Relaxed structures from a DFT study of B on C's site at the Si core of the basal 90° Shockley partial in SiC (P63mc)

They can include metastable forms and reference structures, such as a clean host or a free molecule. Learned potentials proposed many of the starting structures, and made any amorphous part.

The defect in the dipole's cell (BC447Si448, net moment 1 μB), relaxed in r2SCAN:
896
Lattice="19.5304 -20.1947 -1.4829 17.7455 20.1947 1.5496 0 0 12.3107" pbc="T T T"
C 7.011 -2.977 -0.083
Si 5.332 -2.252 -0.098
C 19.099 -17.971 -0.008
Si 20.897 -17.346 -0.018
C 20.981 -15.452 0.001
C 15.685 -15.425 0.012
Si 17.46 -14.802 0.009
Si 22.774 -14.829 0.002
C 17.498 -12.908 0.023
C 22.814 -12.924 0.024
Si 15.736 -12.275 0.026
Si 21.041 -12.287 0.024
Si 26.389 -12.319 0.044
C 10.43 -10.409 0.03
C 15.737 -10.395 0.037
C 21.053 -10.392 0.038
C 26.4 -10.403 0.048
Si 13.964 -9.776 0.039
Si 19.274 -9.759 0.041
Si 24.621 -9.752 0.044
C 8.649 -7.947 0.006
Si 10.422 -7.353 0.039
C 31.817 -5.326 0.041
Si 6.935 -4.85 -0.031
Si 28.218 -4.629 0.046
C 33.74 -2.817 0.021
C 28.259 -2.714 0.037
Si 31.974 -2.159 0.022
C 13.943 -7.898 0.052
C 19.254 -7.863 0.054
C 24.62 -7.837 0.052
C 29.976 -7.838 0.053
Si 15.699 -7.257 0.058
Si 21.027 -7.23 0.055
Si 26.405 -7.188 0.054
C 10.414 -5.505 0.061
C 15.648 -5.374 0.077
C 20.977 -5.338 0.066
C 26.401 -5.272 0.058
Si 12.141 -4.817 0.081
Si 17.396 -4.727 0.075
Si 22.749 -4.692 0.066
C 12.085 -2.932 0.125
C 17.281 -2.835 0.091
C 22.64 -2.796 0.076
Si 15.485 -2.219 0.109
Si 20.811 -2.188 0.081
Si 26.389 -2.128 0.063
C 15.258 -0.334 0.135
C 20.601 -0.303 0.091
B 26.461 -0.161 0.086
Si 18.785 0.324 0.098
Si 24.191 0.439 0.076
Si 10.321 -2.407 0.154
Si 13.43 0.278 0.187
C 9.897 -0.574 0.45
C 8.309 -0.558 1.101
Si 7.89 -2.39 1.442
C 2.925 -0.318 1.429
Si 4.755 0.292 1.375
C 4.935 2.183 1.438
Si 6.776 2.766 1.441
Si 18.239 -17.333 1.533
C 23.654 -15.473 1.537
C 18.325 -15.441 1.546
Si 20.107 -14.813 1.544
Si 7.768 -7.346 1.539
C 7.78 -5.491 1.522
C 4.435 -2.874 1.454
Si 2.71 -2.213 1.462
C 34.88 -0.294 1.544
C 29.634 -0.214 1.485
Si 36.68 0.332 1.534
Si 31.418 0.38 1.524
Si 33.354 2.881 1.55
C 6.819 4.674 1.495
Si 10.432 10.43 1.543
C 15.8 12.309 1.536
C 21.1 12.286 1.536
Si 17.584 12.932 1.532
Si 22.871 12.89 1.536
Si 12.244 12.966 1.534
C 17.643 14.825 1.516
C 22.908 14.766 1.515
Si 14.101 15.48 1.519
Si 19.434 15.453 1.508
C 19.552 17.35 1.481
Si 17.807 17.995 1.489
Si 14.836 -14.77 1.554
C 14.859 -12.889 1.564
C 20.15 -12.914 1.56
C 25.488 -12.949 1.576
Si 13.093 -12.267 1.566
Si 18.383 -12.282 1.564
Si 23.712 -12.298 1.567
C 13.089 -10.402 1.575
C 18.389 -10.393 1.577
C 23.726 -10.393 1.579
Si 11.315 -9.802 1.572
Si 16.615 -9.764 1.58
Si 21.944 -9.755 1.58
Si 27.293 -9.755 1.59
C 11.304 -7.941 1.579
C 16.591 -7.874 1.594
C 21.933 -7.851 1.591
C 27.3 -7.83 1.593
Si 13.056 -7.295 1.593
Si 18.356 -7.242 1.595
Si 23.713 -7.211 1.591
Si 29.087 -7.19 1.596
C 13.022 -5.422 1.615
C 18.3 -5.354 1.61
C 23.678 -5.311 1.599
C 29.108 -5.268 1.596
Si 9.543 -4.915 1.601
Si 14.755 -4.751 1.62
Si 20.06 -4.713 1.607
Si 30.933 -4.675 1.583
Si 25.463 -4.646 1.596
C 14.654 -2.859 1.647
C 19.942 -2.821 1.616
C 31.017 -2.774 1.572
C 25.397 -2.741 1.596
Si 18.133 -2.202 1.627
Si 23.537 -2.153 1.599
Si 34.669 -2.188 1.557
Si 29.231 -2.088 1.561
C 17.927 -0.317 1.635
C 23.321 -0.265 1.601
Si 21.469 0.345 1.608
C 10.511 2.084 1.645
C 15.943 2.202 1.633
C 21.267 2.233 1.606
C 31.577 2.272 1.551
C 26.435 2.423 1.644
Si 12.305 2.768 1.639
Si 17.706 2.838 1.616
Si 23.002 2.887 1.608
Si 28.165 3.044 1.585
C 12.238 4.67 1.598
C 17.618 4.727 1.594
C 22.928 4.768 1.589
C 28.181 4.886 1.569
Si 8.626 5.284 1.559
Si 14.022 5.33 1.594
Si 19.382 5.367 1.588
Si 24.67 5.437 1.582
Si 29.95 5.459 1.57
C 8.636 7.215 1.553
C 13.994 7.237 1.573
C 19.341 7.26 1.572
C 24.646 7.307 1.573
C 29.956 7.327 1.575
Si 12.205 7.86 1.566
Si 17.56 7.88 1.57
Si 22.871 7.899 1.571
Si 28.182 7.93 1.576
C 12.209 9.772 1.55
C 17.551 9.772 1.555
C 22.857 9.771 1.559
Si 15.777 10.406 1.551
Si 21.089 10.4 1.553
Si 26.398 10.386 1.566
C 9.558 -3.086 1.665
Si 12.87 -2.259 1.673
Si 16.112 0.309 1.66
C 12.579 -0.377 1.754
Si 10.706 0.185 1.888
Si 26.729 0.6 1.918
Si 7.49 0.207 2.75
C 5.617 -0.359 2.885
Si 6.935 -4.85 3.046
C 7.011 -2.977 2.995
Si 5.332 -2.252 2.98
Si 2.067 0.321 2.98
Si 28.853 0.576 2.978
C 7.684 2.104 2.97
C 2.236 2.212 2.999
Si 4.052 2.825 2.986
Si 5.929 5.33 3.036
Si 22.069 15.424 3.045
C 16.895 17.362 3.035
C 19.095 -17.97 3.07
Si 20.895 -17.347 3.06
C 20.98 -15.452 3.079
C 15.688 -15.423 3.09
Si 17.461 -14.801 3.088
Si 22.773 -14.829 3.08
C 17.499 -12.907 3.101
C 22.813 -12.924 3.102
Si 15.737 -12.273 3.105
Si 21.041 -12.288 3.102
Si 26.389 -12.319 3.122
C 10.43 -10.411 3.108
C 15.737 -10.394 3.117
C 21.053 -10.392 3.116
C 26.4 -10.402 3.126
Si 13.965 -9.776 3.117
Si 19.274 -9.759 3.118
Si 24.62 -9.752 3.121
C 8.649 -7.947 3.083
C 13.944 -7.898 3.13
C 19.254 -7.862 3.131
C 24.618 -7.835 3.129
C 29.978 -7.838 3.136
Si 10.422 -7.353 3.117
Si 15.699 -7.257 3.135
Si 21.027 -7.23 3.132
Si 26.403 -7.185 3.13
C 10.414 -5.505 3.139
C 20.976 -5.337 3.142
C 26.389 -5.264 3.136
C 31.817 -5.325 3.124
Si 22.748 -4.69 3.136
Si 28.185 -4.589 3.122
C 22.64 -2.792 3.136
C 33.738 -2.815 3.101
C 28.178 -2.612 3.108
Si 20.809 -2.185 3.148
Si 31.971 -2.156 3.103
C 20.597 -0.3 3.143
C 32.232 -0.266 3.071
Si 34.029 0.347 3.079
C 34.198 2.238 3.087
C 29.03 2.426 3.101
Si 9.545 2.69 3.137
Si 20.363 2.853 3.143
Si 30.777 2.959 3.098
C 9.528 4.624 3.116
C 14.937 4.709 3.137
C 20.279 4.74 3.127
C 30.819 4.829 3.103
C 25.542 4.851 3.132
Si 11.321 5.293 3.128
Si 16.711 5.353 3.129
Si 22.032 5.388 3.124
Si 27.3 5.478 3.113
C 11.312 7.216 3.107
C 16.673 7.252 3.112
C 21.997 7.273 3.111
C 27.296 7.336 3.113
Si 9.531 7.86 3.093
Si 14.886 7.871 3.109
Si 20.22 7.887 3.109
Si 25.52 7.919 3.112
C 9.539 9.781 3.083
C 14.884 9.77 3.093
C 20.208 9.77 3.095
C 25.511 9.779 3.105
Si 13.106 10.412 3.088
Si 18.438 10.405 3.091
Si 23.738 10.391 3.096
C 13.128 12.324 3.076
C 18.457 12.301 3.074
C 23.74 12.263 3.08
Si 14.92 12.942 3.073
Si 20.234 12.921 3.071
C 14.977 14.838 3.06
C 20.288 14.809 3.051
Si 16.778 15.464 3.053
C 15.648 -5.373 3.154
Si 12.141 -4.817 3.158
Si 17.397 -4.726 3.152
C 12.086 -2.932 3.203
C 17.282 -2.834 3.167
Si 10.322 -2.407 3.232
Si 15.486 -2.218 3.185
Si 26.232 -2.081 3.158
C 15.258 -0.334 3.209
Si 18.782 0.324 3.161
Si 24.058 0.373 3.196
C 13.248 2.17 3.189
C 18.611 2.216 3.154
C 23.868 2.267 3.154
Si 15.022 2.817 3.168
Si 25.563 2.994 3.16
C 25.833 -0.232 3.299
Si 13.431 0.278 3.263
C 9.898 -0.574 3.528
C 8.309 -0.558 4.179
C 4.435 -2.874 4.532
Si 7.891 -2.39 4.52
Si 2.711 -2.213 4.54
C 2.926 -0.318 4.508
C 29.607 -0.186 4.544
Si 4.755 0.293 4.453
C 4.935 2.183 4.516
Si 6.776 2.766 4.519
Si 18.236 -17.334 4.613
C 23.654 -15.473 4.615
C 18.324 -15.442 4.624
Si 14.83 -14.776 4.631
Si 20.107 -14.813 4.622
C 14.856 -12.893 4.641
C 20.15 -12.914 4.638
Si 13.092 -12.269 4.644
Si 18.383 -12.283 4.642
Si 23.711 -12.298 4.645
Si 11.315 -9.803 4.649
Si 7.768 -7.347 4.616
C 7.78 -5.491 4.6
C 30.993 -2.761 4.644
Si 34.663 -2.186 4.636
Si 29.201 -2.049 4.628
C 34.86 -0.291 4.626
Si 36.67 0.333 4.615
Si 31.394 0.388 4.599
C 31.586 2.277 4.63
Si 33.357 2.883 4.63
Si 28.168 3.028 4.642
C 6.819 4.674 4.573
C 28.177 4.877 4.644
Si 8.626 5.284 4.637
Si 29.948 5.456 4.644
C 8.636 7.215 4.631
C 19.34 7.26 4.649
Si 12.206 7.86 4.644
Si 17.559 7.88 4.648
Si 22.868 7.902 4.649
C 12.209 9.772 4.629
C 17.551 9.771 4.633
C 22.856 9.772 4.637
Si 10.432 10.43 4.623
Si 15.777 10.406 4.629
Si 21.088 10.401 4.631
Si 26.398 10.386 4.644
C 15.8 12.309 4.615
C 21.099 12.287 4.614
Si 17.584 12.932 4.611
Si 22.871 12.891 4.614
Si 12.244 12.967 4.615
C 17.643 14.825 4.595
C 22.908 14.767 4.592
Si 14.101 15.482 4.599
Si 19.434 15.453 4.587
C 19.552 17.35 4.56
Si 17.807 17.995 4.569
C 17.999 19.892 4.555
C 25.487 -12.949 4.654
C 13.089 -10.403 4.653
C 18.389 -10.393 4.655
C 23.725 -10.392 4.657
Si 16.615 -9.763 4.658
Si 21.943 -9.756 4.657
Si 27.292 -9.753 4.667
C 11.304 -7.941 4.656
C 16.591 -7.873 4.672
C 21.929 -7.853 4.669
C 27.298 -7.826 4.669
Si 13.056 -7.295 4.67
Si 18.355 -7.241 4.673
Si 23.708 -7.213 4.669
Si 29.081 -7.178 4.669
C 13.022 -5.422 4.693
C 18.3 -5.353 4.687
C 23.666 -5.314 4.677
C 29.094 -5.242 4.664
Si 9.544 -4.915 4.679
Si 14.756 -4.75 4.698
Si 20.06 -4.712 4.683
Si 25.446 -4.655 4.676
Si 30.923 -4.663 4.658
C 9.559 -3.086 4.742
C 14.656 -2.858 4.725
C 19.943 -2.818 4.689
C 25.347 -2.76 4.685
Si 18.133 -2.2 4.702
Si 23.484 -2.158 4.687
C 17.926 -0.314 4.707
C 23.181 -0.28 4.698
Si 16.111 0.309 4.735
Si 21.401 0.34 4.696
C 10.511 2.084 4.723
C 15.941 2.202 4.709
C 21.243 2.233 4.687
C 26.428 2.393 4.686
Si 12.306 2.768 4.717
Si 17.703 2.838 4.692
Si 22.979 2.884 4.682
C 12.238 4.67 4.675
C 17.616 4.726 4.671
C 22.918 4.769 4.667
Si 14.022 5.329 4.671
Si 19.38 5.367 4.664
Si 24.659 5.444 4.664
C 13.994 7.237 4.651
C 24.641 7.312 4.654
C 29.954 7.325 4.653
Si 28.18 7.927 4.654
Si 12.871 -2.259 4.75
C 12.581 -0.377 4.831
Si 26.593 0.537 4.871
Si 10.708 0.185 4.965
Si 7.491 0.207 5.828
C 5.618 -0.359 5.962
Si 28.753 0.55 6.044
C 7.684 2.104 6.047
C 19.093 -17.971 6.149
Si 20.894 -17.347 6.138
Si 6.935 -4.85 6.124
C 7.011 -2.977 6.072
Si 5.332 -2.252 6.058
Si 2.065 0.321 6.057
C 2.234 2.212 6.076
Si 4.051 2.825 6.064
Si 5.928 5.33 6.114
Si 20.234 12.921 6.149
C 14.976 14.84 6.14
C 20.289 14.81 6.129
Si 22.07 15.424 6.123
Si 16.777 15.466 6.132
C 16.89 17.364 6.114
C 20.979 -15.453 6.157
C 15.684 -15.425 6.168
Si 17.459 -14.802 6.166
Si 22.773 -14.829 6.158
C 17.498 -12.908 6.178
C 22.813 -12.924 6.179
Si 15.736 -12.274 6.182
Si 21.04 -12.288 6.18
Si 26.388 -12.319 6.199
C 10.43 -10.412 6.184
C 15.737 -10.395 6.194
C 21.052 -10.393 6.194
C 26.399 -10.401 6.203
Si 13.965 -9.776 6.194
Si 19.273 -9.76 6.196
Si 24.619 -9.751 6.199
C 8.649 -7.947 6.161
C 13.944 -7.897 6.207
C 19.252 -7.863 6.21
C 24.616 -7.835 6.207
C 29.974 -7.83 6.209
Si 10.422 -7.353 6.194
Si 15.7 -7.256 6.213
Si 21.024 -7.231 6.21
Si 26.401 -7.184 6.208
C 10.414 -5.505 6.216
C 15.649 -5.373 6.232
C 20.97 -5.339 6.221
C 26.383 -5.265 6.212
C 31.81 -5.317 6.199
Si 12.142 -4.817 6.236
Si 17.398 -4.725 6.23
Si 22.74 -4.696 6.219
Si 28.175 -4.578 6.199
C 17.286 -2.832 6.246
C 22.618 -2.801 6.227
C 33.723 -2.809 6.178
C 28.155 -2.597 6.185
Si 20.793 -2.184 6.233
Si 26.196 -2.088 6.227
Si 31.949 -2.15 6.179
C 20.556 -0.301 6.236
C 32.186 -0.259 6.164
Si 18.763 0.324 6.247
Si 23.97 0.368 6.248
Si 34.005 0.35 6.164
C 18.601 2.217 6.234
C 34.195 2.239 6.169
C 23.854 2.265 6.222
C 29.001 2.396 6.168
Si 9.545 2.691 6.215
Si 15.023 2.817 6.247
Si 20.35 2.855 6.223
Si 30.759 2.943 6.169
Si 25.56 2.978 6.21
C 9.528 4.623 6.194
C 14.938 4.709 6.215
C 20.273 4.741 6.207
C 25.541 4.839 6.201
C 30.809 4.817 6.18
Si 11.321 5.293 6.205
Si 16.712 5.353 6.208
Si 22.026 5.389 6.202
Si 27.3 5.469 6.188
C 11.311 7.216 6.185
C 16.673 7.251 6.19
C 21.994 7.274 6.189
C 27.294 7.33 6.191
Si 9.531 7.86 6.171
Si 14.886 7.871 6.187
Si 20.219 7.887 6.187
Si 25.52 7.921 6.19
C 9.538 9.782 6.16
C 14.884 9.77 6.171
C 20.207 9.771 6.172
C 25.512 9.78 6.183
Si 13.106 10.413 6.166
Si 18.438 10.405 6.169
Si 23.738 10.391 6.174
C 13.129 12.325 6.155
C 18.458 12.301 6.152
C 23.74 12.264 6.157
Si 14.92 12.943 6.152
C 12.086 -2.932 6.28
Si 10.322 -2.406 6.309
Si 15.488 -2.217 6.264
C 15.263 -0.332 6.289
C 25.715 -0.248 6.281
Si 13.433 0.278 6.342
C 13.248 2.17 6.268
C 9.899 -0.574 6.605
C 8.31 -0.558 7.257
Si 4.756 0.292 7.53
C 4.435 -2.874 7.609
Si 7.891 -2.39 7.598
Si 2.711 -2.213 7.618
C 2.926 -0.318 7.584
C 4.935 2.183 7.593
Si 6.776 2.766 7.596
C 19.551 17.351 7.637
Si 17.806 17.996 7.646
C 17.996 19.892 7.631
Si 18.234 -17.335 7.691
C 23.654 -15.473 7.692
C 18.322 -15.443 7.702
Si 14.832 -14.774 7.709
Si 20.106 -14.814 7.7
C 14.857 -12.891 7.719
C 20.149 -12.915 7.716
C 25.487 -12.949 7.731
Si 13.092 -12.269 7.72
Si 18.382 -12.283 7.72
Si 23.711 -12.298 7.723
C 13.089 -10.403 7.73
C 18.389 -10.394 7.733
C 23.725 -10.393 7.734
Si 11.315 -9.803 7.726
Si 16.615 -9.764 7.736
Si 21.942 -9.757 7.735
Si 27.292 -9.753 7.744
C 11.304 -7.941 7.733
C 16.591 -7.874 7.75
C 21.928 -7.853 7.746
C 27.297 -7.826 7.746
Si 7.768 -7.347 7.694
Si 13.057 -7.295 7.748
Si 23.707 -7.214 7.748
Si 29.08 -7.177 7.745
C 7.78 -5.492 7.677
C 29.089 -5.239 7.739
Si 30.916 -4.658 7.734
C 30.976 -2.751 7.721
Si 34.66 -2.186 7.711
Si 29.17 -2.047 7.722
C 34.856 -0.291 7.699
C 29.492 -0.17 7.684
Si 36.668 0.333 7.69
Si 31.342 0.397 7.699
C 31.572 2.279 7.71
C 26.425 2.379 7.744
Si 33.349 2.881 7.708
Si 28.17 3.007 7.718
C 6.819 4.674 7.65
C 22.916 4.77 7.741
C 28.175 4.862 7.723
Si 8.626 5.284 7.715
Si 14.022 5.33 7.749
Si 19.38 5.367 7.745
Si 24.657 5.446 7.733
Si 29.946 5.45 7.722
C 8.636 7.215 7.708
C 13.993 7.237 7.728
C 19.34 7.26 7.729
C 24.641 7.312 7.727
C 29.953 7.321 7.73
Si 12.205 7.861 7.722
Si 17.559 7.88 7.726
Si 22.867 7.902 7.726
Si 28.18 7.926 7.73
C 12.208 9.774 7.706
C 17.551 9.771 7.71
C 22.856 9.773 7.714
Si 10.43 10.433 7.699
Si 15.777 10.407 7.707
Si 21.088 10.401 7.709
Si 26.399 10.385 7.722
C 15.801 12.309 7.692
C 21.1 12.287 7.691
Si 17.584 12.933 7.688
Si 22.872 12.89 7.692
Si 12.242 12.972 7.691
C 17.644 14.826 7.672
C 22.908 14.766 7.67
Si 14.095 15.486 7.675
Si 19.434 15.454 7.664
Si 18.355 -7.241 7.751
C 13.022 -5.422 7.771
C 18.3 -5.353 7.766
C 23.664 -5.316 7.757
Si 9.544 -4.915 7.756
Si 14.756 -4.75 7.775
Si 20.06 -4.712 7.765
Si 25.444 -4.659 7.754
C 9.559 -3.086 7.82
C 14.657 -2.857 7.802
C 19.943 -2.817 7.779
C 25.339 -2.766 7.762
Si 12.871 -2.259 7.828
Si 18.133 -2.199 7.787
Si 23.475 -2.158 7.769
C 17.926 -0.314 7.799
C 23.151 -0.282 7.778
Si 16.111 0.309 7.82
Si 21.384 0.339 7.778
Si 26.492 0.522 7.762
C 10.512 2.084 7.801
C 15.94 2.202 7.79
C 21.238 2.233 7.763
Si 12.306 2.768 7.795
Si 17.703 2.838 7.775
Si 22.973 2.887 7.754
C 12.239 4.67 7.753
C 17.616 4.727 7.751
C 12.582 -0.377 7.909
Si 10.708 0.185 8.043
Si 7.491 0.207 8.905
C 5.618 -0.359 9.039
C 7.011 -2.977 9.15
Si 5.332 -2.252 9.135
Si 2.067 0.321 9.132
C 7.684 2.104 9.125
Si 4.052 2.825 9.141
C 19.096 -17.971 9.224
Si 20.896 -17.347 9.215
C 20.98 -15.453 9.234
C 15.683 -15.426 9.246
Si 17.458 -14.803 9.245
Si 22.774 -14.829 9.235
C 8.649 -7.947 9.239
Si 6.935 -4.85 9.202
C 32.187 -0.262 9.236
Si 34.006 0.349 9.237
C 2.236 2.212 9.153
C 34.189 2.238 9.247
Si 5.928 5.33 9.191
Si 9.531 7.86 9.247
C 9.537 9.782 9.236
C 14.883 9.77 9.248
Si 13.106 10.413 9.242
Si 18.438 10.405 9.246
C 13.128 12.325 9.229
C 18.458 12.301 9.23
C 23.74 12.263 9.235
Si 14.92 12.944 9.227
Si 20.234 12.921 9.227
C 14.975 14.841 9.214
C 20.289 14.809 9.207
Si 22.07 15.424 9.201
Si 16.776 15.466 9.208
C 16.888 17.365 9.189
C 17.497 -12.909 9.257
C 22.813 -12.924 9.257
Si 15.735 -12.276 9.26
Si 21.041 -12.288 9.258
Si 26.388 -12.319 9.277
C 10.43 -10.41 9.262
C 15.737 -10.396 9.272
C 21.053 -10.392 9.272
C 26.399 -10.403 9.28
Si 13.964 -9.776 9.272
Si 19.274 -9.76 9.274
Si 24.62 -9.752 9.276
C 13.944 -7.898 9.285
C 19.253 -7.863 9.287
C 24.617 -7.836 9.284
C 29.977 -7.838 9.281
Si 10.422 -7.353 9.271
Si 15.699 -7.257 9.291
Si 21.026 -7.23 9.288
Si 26.401 -7.186 9.287
C 10.414 -5.505 9.294
C 15.649 -5.373 9.31
C 20.975 -5.337 9.301
C 26.386 -5.267 9.29
C 31.813 -5.321 9.269
Si 12.141 -4.817 9.313
Si 17.397 -4.726 9.309
Si 22.746 -4.692 9.304
Si 28.179 -4.588 9.281
C 17.283 -2.833 9.326
C 22.636 -2.793 9.322
C 33.727 -2.81 9.252
C 28.162 -2.608 9.275
Si 15.486 -2.218 9.343
Si 20.804 -2.184 9.321
Si 31.955 -2.154 9.251
Si 26.207 -2.093 9.294
C 20.585 -0.299 9.338
C 25.73 -0.255 9.253
Si 18.776 0.324 9.338
Si 23.991 0.37 9.296
Si 28.772 0.572 9.308
C 13.248 2.17 9.346
C 18.609 2.217 9.317
C 23.857 2.268 9.287
C 29.017 2.416 9.258
Si 9.545 2.69 9.292
Si 15.022 2.817 9.326
Si 20.359 2.854 9.306
Si 25.555 2.998 9.268
Si 30.765 2.952 9.252
C 9.528 4.623 9.271
C 14.938 4.709 9.293
C 20.278 4.74 9.287
C 30.813 4.823 9.261
C 25.54 4.851 9.265
Si 11.321 5.293 9.283
Si 16.711 5.353 9.287
Si 22.031 5.389 9.28
Si 27.301 5.471 9.263
C 11.311 7.216 9.262
C 16.673 7.252 9.268
C 21.997 7.274 9.267
C 27.296 7.331 9.267
Si 14.886 7.871 9.265
Si 20.22 7.887 9.265
Si 25.52 7.918 9.267
C 20.208 9.77 9.25
C 25.512 9.778 9.261
Si 23.738 10.39 9.252
C 12.086 -2.932 9.358
Si 10.322 -2.407 9.387
C 15.26 -0.333 9.369
Si 13.431 0.278 9.421
C 9.898 -0.574 9.683
C 8.309 -0.558 10.334
Si 4.755 0.292 10.607
Si 26.685 0.602 10.562
C 4.435 -2.874 10.686
Si 7.891 -2.39 10.675
Si 2.711 -2.213 10.695
C 2.926 -0.318 10.661
C 4.935 2.183 10.67
Si 6.776 2.766 10.674
C 6.819 4.674 10.728
C 17.643 14.825 10.748
C 22.908 14.766 10.748
Si 14.097 15.484 10.75
Si 19.434 15.453 10.741
C 19.551 17.35 10.714
Si 17.806 17.996 10.722
C 17.999 19.891 10.704
Si 18.24 -17.334 10.767
C 23.655 -15.473 10.77
C 18.325 -15.442 10.779
Si 14.824 -14.784 10.787
Si 20.108 -14.813 10.777
C 14.853 -12.898 10.797
C 20.15 -12.914 10.794
C 25.488 -12.949 10.809
Si 13.092 -12.267 10.799
Si 18.382 -12.283 10.797
Si 23.712 -12.298 10.8
C 13.089 -10.401 10.808
C 18.389 -10.394 10.81
C 23.726 -10.393 10.812
Si 11.315 -9.802 10.804
Si 16.615 -9.763 10.813
Si 21.944 -9.756 10.813
Si 27.292 -9.755 10.822
C 11.304 -7.941 10.811
C 16.591 -7.874 10.827
C 21.932 -7.852 10.824
C 27.299 -7.83 10.823
Si 7.768 -7.347 10.772
Si 13.056 -7.295 10.825
Si 18.356 -7.242 10.829
Si 23.712 -7.212 10.826
Si 29.086 -7.19 10.817
C 7.78 -5.492 10.755
C 13.022 -5.422 10.848
C 18.3 -5.354 10.844
C 23.675 -5.313 10.837
C 29.105 -5.268 10.807
Si 9.544 -4.916 10.834
Si 20.06 -4.713 10.843
Si 25.459 -4.652 10.838
Si 30.93 -4.674 10.809
C 31.009 -2.772 10.794
Si 34.665 -2.187 10.786
Si 29.22 -2.088 10.805
C 34.868 -0.293 10.769
C 29.6 -0.21 10.808
Si 36.675 0.332 10.763
Si 31.394 0.381 10.796
C 21.262 2.234 10.846
C 31.57 2.271 10.794
C 26.426 2.428 10.78
Si 22.996 2.889 10.832
Si 33.348 2.88 10.79
Si 28.161 3.04 10.786
C 12.238 4.67 10.831
C 17.617 4.727 10.829
C 22.926 4.77 10.82
C 28.18 4.883 10.805
Si 8.626 5.284 10.792
Si 14.022 5.33 10.827
Si 19.382 5.367 10.823
Si 24.669 5.436 10.817
Si 29.948 5.457 10.8
C 8.636 7.215 10.786
C 13.993 7.237 10.806
C 19.341 7.26 10.806
C 24.646 7.306 10.808
C 29.956 7.325 10.809
Si 12.205 7.86 10.799
Si 17.56 7.88 10.804
Si 22.871 7.899 10.805
Si 28.181 7.928 10.807
C 12.209 9.773 10.783
C 17.551 9.771 10.788
C 22.858 9.77 10.792
Si 10.432 10.43 10.774
Si 15.777 10.407 10.784
Si 21.089 10.4 10.786
Si 26.399 10.385 10.799
C 15.8 12.309 10.768
C 21.1 12.286 10.769
Si 17.584 12.932 10.765
Si 22.872 12.89 10.769
Si 12.243 12.969 10.764
Si 14.756 -4.751 10.853
C 9.558 -3.086 10.897
C 14.655 -2.858 10.88
C 19.942 -2.82 10.856
C 25.387 -2.751 10.856
Si 12.87 -2.259 10.906
Si 18.133 -2.201 10.865
Si 23.526 -2.154 10.861
C 17.927 -0.316 10.878
C 23.279 -0.267 10.888
Si 16.112 0.309 10.898
Si 21.449 0.344 10.875
C 10.511 2.084 10.878
C 15.942 2.202 10.868
Si 12.305 2.768 10.873
Si 17.705 2.838 10.853
C 12.58 -0.377 10.987
Si 10.706 0.185 11.121
Si 7.49 0.207 11.983
C 5.617 -0.359 12.117
Si 2.067 0.321 12.21
C 7.684 2.104 12.203
C 2.236 2.212 12.23
Si 4.052 2.825 12.218
C 32.251 -0.27 12.312
Si 34.038 0.345 12.315
Si 28.772 0.494 12.317
C 34.201 2.237 12.322
C 28.95 2.357 12.337
Si 30.738 2.924 12.331
C 9.528 4.624 12.349
C 30.796 4.803 12.338
Si 5.929 5.33 12.269
Si 27.305 5.481 12.345
C 11.312 7.216 12.34
C 16.673 7.252 12.345
C 21.998 7.272 12.345
C 27.297 7.339 12.346
Si 9.531 7.86 12.325
Si 14.886 7.871 12.342
Si 20.221 7.886 12.342
Si 25.522 7.92 12.345
C 9.539 9.781 12.314
C 14.884 9.77 12.325
C 20.208 9.77 12.328
C 25.512 9.78 12.338
Si 13.106 10.412 12.32
Si 18.439 10.405 12.324
Si 23.738 10.391 12.329
C 13.128 12.324 12.306
C 18.458 12.301 12.307
C 23.74 12.263 12.313
Si 14.92 12.943 12.305
Si 20.234 12.92 12.304
C 14.975 14.839 12.29
C 20.288 14.809 12.284
Si 22.069 15.424 12.278
Si 16.777 15.465 12.285
C 16.892 17.363 12.266
C 13.248 2.17 12.423
C 18.615 2.216 12.392
C 23.889 2.293 12.374
Si 9.545 2.691 12.37
Si 15.022 2.817 12.403
Si 20.367 2.854 12.381
Si 25.602 2.966 12.37
C 14.937 4.709 12.371
C 20.281 4.74 12.363
C 25.559 4.833 12.356
Si 11.321 5.294 12.361
Si 16.711 5.354 12.364
Si 22.035 5.387 12.358
C 18 19.891 13.782
